Relaxed structures: P21/m HfTe3(001) on Fm-3m Cu(110)

4 cells of HfTe3(001) on 10 of Cu(110), with [010] along [1-1-4]; the film is strained by +1.4% and −4.3% in the plane and +1.5% along its normal. The learned potential PET-MAD placed the film on the substrate, for up to three pairs of terminations. DFT then relaxed up to 6 Å on each side of the interface, with the rest of the substrate held and the rest of the film rigid, and the same atoms of each slab alone.

The interface (100 Cu, 16 Hf and 48 Te atoms), relaxed in r2SCAN+rVV10:
164
Lattice="2.5239 7.1388 0 -10.0957 7.1388 0 0 0 44.8" pbc="T T F"
Cu -1.258 1.783 7.213
Cu -6.306 5.352 7.213
Cu -3.782 5.352 7.213
Cu -1.258 5.352 7.213
Cu 1.266 5.352 7.213
Cu -8.83 8.921 7.213
Cu -6.306 8.921 7.213
Cu -3.782 8.921 7.213
Cu -1.258 8.922 7.213
Cu -6.306 12.491 7.213
Cu -5.044 3.568 8.348
Cu -2.52 3.568 8.348
Cu 0.004 3.568 8.348
Cu -10.092 7.137 8.348
Cu -7.568 7.137 8.348
Cu -5.044 7.137 8.348
Cu -2.52 7.137 8.348
Cu 0.004 7.137 8.348
Cu -7.568 10.706 8.348
Cu -5.044 10.706 8.348
Cu -1.257 1.785 9.646
Cu -6.305 5.354 9.646
Cu -3.781 5.354 9.646
Cu -1.257 5.354 9.646
Cu 1.267 5.354 9.646
Cu -8.829 8.924 9.646
Cu -6.305 8.924 9.646
Cu -3.781 8.924 9.646
Cu -1.257 8.924 9.646
Cu -6.305 12.493 9.646
Cu -5.046 3.569 10.881
Cu -2.523 3.569 10.881
Cu 0.001 3.569 10.881
Cu -10.094 7.139 10.881
Cu -7.57 7.139 10.881
Cu -5.046 7.139 10.881
Cu -2.523 7.139 10.881
Cu 0.001 7.139 10.881
Cu -7.57 10.708 10.881
Cu -5.046 10.708 10.881
Cu -1.262 1.785 12.119
Cu -6.31 5.354 12.119
Cu -3.786 5.354 12.119
Cu -1.262 5.354 12.119
Cu 1.262 5.354 12.119
Cu -8.834 8.924 12.119
Cu -6.31 8.924 12.119
Cu -3.786 8.924 12.119
Cu -1.262 8.924 12.119
Cu -6.31 12.493 12.119
Cu -0.007 0.005 13.388
Cu -5.044 3.572 13.388
Cu -2.523 3.575 13.395
Cu -0.005 3.571 13.399
Cu -7.576 7.144 13.378
Cu -5.045 7.137 13.39
Cu -2.518 7.133 13.389
Cu -0.001 7.138 13.401
Cu -7.576 10.705 13.382
Cu -5.046 10.705 13.381
Cu -1.271 1.795 14.64
Cu -6.314 5.36 14.61
Cu -3.786 5.356 14.633
Cu -1.257 5.351 14.649
Cu 1.259 5.35 14.628
Cu -8.843 8.932 14.623
Cu -6.307 8.918 14.613
Cu -3.78 8.912 14.615
Cu -1.258 8.924 14.629
Cu -6.314 12.497 14.603
Cu -0.001 0.014 15.884
Cu -2.527 3.573 15.918
Cu -0.001 3.58 15.939
Cu -5.053 7.127 15.917
Cu -2.523 7.126 15.897
Cu 0.001 7.142 15.926
Cu -7.579 7.151 15.873
Cu -7.567 10.714 15.879
Cu -5.051 10.705 15.866
Cu -2.529 10.698 15.885
Cu -6.309 5.331 17.114
Cu 1.267 5.404 17.141
Cu -6.315 8.924 17.141
Cu -3.817 8.905 17.117
Cu -1.27 8.897 17.143
Cu -6.301 12.51 17.109
Cu -1.248 1.786 17.164
Cu -3.794 5.321 17.167
Cu -1.265 5.371 17.194
Cu -8.828 8.956 17.154
Cu -7.546 7.128 18.301
Cu -10.055 7.152 18.325
Cu -2.58 7.162 18.345
Cu -5.062 10.711 18.285
Cu -2.532 10.664 18.317
Cu -7.584 10.756 18.301
Cu -2.499 3.526 18.379
Cu 0.019 3.626 18.433
Cu -5.075 7.096 18.417
Cu -0.014 7.163 18.452
Te -0.846 5.266 20.449
Te -2.212 1.746 20.556
Te -3.744 6.239 20.605
Te -6.552 7.118 20.724
Te -9.465 7.893 20.701
Te -2.46 9.781 20.707
Te -8.156 11.426 20.732
Te -5.298 10.688 20.788
Hf -0.15 3.026 22.37
Hf -5.749 4.861 22.418
Hf 1.11 6.599 22.358
Hf -4.5 8.43 22.415
Te -2.931 3.96 23.48
Te -1.676 7.506 23.477
Te -7.37 9.286 23.523
Te -6.107 12.87 23.518
Te -0.751 1.25 24.532
Te 0.523 4.822 24.53
Te -5.135 6.642 24.572
Te -3.87 10.21 24.569
Hf -2.31 5.728 25.721
Hf -7.989 7.513 25.721
Hf -1.048 9.297 25.721
Hf -6.727 11.082 25.721
Te -1.577 3.458 27.398
Te -4.286 4.425 27.429
Te -7.256 5.242 27.398
Te -0.315 7.027 27.398
Te -3.024 7.995 27.429
Te -5.994 8.812 27.398
Te -8.703 9.779 27.429
Te -7.441 13.349 27.429
Te -0.755 1.221 30.836
Te 0.507 4.791 30.836
Te -5.172 6.575 30.836
Te -3.91 10.145 30.836
Te -2.195 5.739 30.883
Te -7.874 7.524 30.883
Te -0.933 9.309 30.883
Te -6.612 11.093 30.883
Hf -1.46 3.471 32.557
Hf -7.139 5.256 32.557
Hf -0.199 7.04 32.557
Hf -5.877 8.825 32.557
Te -4.302 4.373 33.724
Te -3.04 7.943 33.724
Te -8.719 9.728 33.724
Te -7.457 13.297 33.724
Te -2.082 1.686 34.771
Te -0.82 5.256 34.771
Te -6.498 7.041 34.771
Te -5.237 10.61 34.771
Hf -3.659 6.153 35.94
Hf -9.338 7.937 35.94
Hf -2.397 9.722 35.94
Hf -8.076 11.507 35.94
Te 0.034 3.046 37.636
Te -2.93 3.895 37.63
Te -5.645 4.831 37.636
Te 1.296 6.616 37.636
Te -1.668 7.464 37.63
Te -4.383 8.4 37.636
Te -7.347 9.249 37.63
Te -6.085 12.818 37.63

The strained slab of P21/m HfTe3(001) alone (16 Hf and 48 Te atoms), relaxed in r2SCAN+rVV10:
64
Lattice="2.5239 7.1388 0 -10.0957 7.1388 0 0 0 30.24" pbc="T T F"
Te -2.062 1.733 6.625
Te -0.8 5.303 6.625
Te -3.801 6.163 6.624
Te -6.479 7.087 6.626
Te -9.48 7.948 6.625
Te -2.538 9.733 6.624
Te -5.217 10.657 6.625
Te -8.217 11.518 6.625
Hf -0.091 3.056 8.334
Hf -5.769 4.84 8.333
Hf 1.171 6.625 8.334
Hf -4.507 8.41 8.333
Te -2.933 3.947 9.491
Te -1.671 7.517 9.491
Te -7.35 9.301 9.491
Te -6.088 12.871 9.491
Te -0.718 1.27 10.537
Te 0.544 4.84 10.537
Te -5.135 6.625 10.536
Te -3.873 10.194 10.536
Hf -2.299 5.732 11.704
Hf -7.978 7.517 11.704
Hf -1.037 9.302 11.704
Hf -6.716 11.086 11.704
Te -1.567 3.462 13.38
Te -4.276 4.429 13.411
Te -7.245 5.246 13.38
Te -0.305 7.031 13.38
Te -3.014 7.999 13.411
Te -5.983 8.816 13.38
Te -8.693 9.783 13.411
Te -7.43 13.353 13.411
Te -0.744 1.225 16.818
Te 0.518 4.795 16.818
Te -5.161 6.579 16.818
Te -3.899 10.149 16.818
Te -2.184 5.743 16.865
Te -7.863 7.528 16.865
Te -0.922 9.313 16.865
Te -6.601 11.097 16.865
Hf -1.45 3.475 18.539
Hf -7.129 5.26 18.539
Hf -0.188 7.044 18.539
Hf -5.867 8.829 18.539
Te -4.292 4.377 19.706
Te -3.03 7.947 19.706
Te -8.708 9.732 19.706
Te -7.446 13.301 19.706
Te -2.071 1.69 20.753
Te -0.809 5.26 20.753
Te -6.488 7.045 20.753
Te -5.226 10.614 20.753
Hf -3.648 6.157 21.923
Hf -9.327 7.941 21.923
Hf -2.386 9.726 21.923
Hf -8.065 11.511 21.923
Te 0.045 3.05 23.619
Te -2.919 3.899 23.612
Te -5.634 4.835 23.619
Te 1.306 6.62 23.619
Te -1.657 7.468 23.612
Te -4.372 8.404 23.619
Te -7.336 9.253 23.612
Te -6.074 12.822 23.612
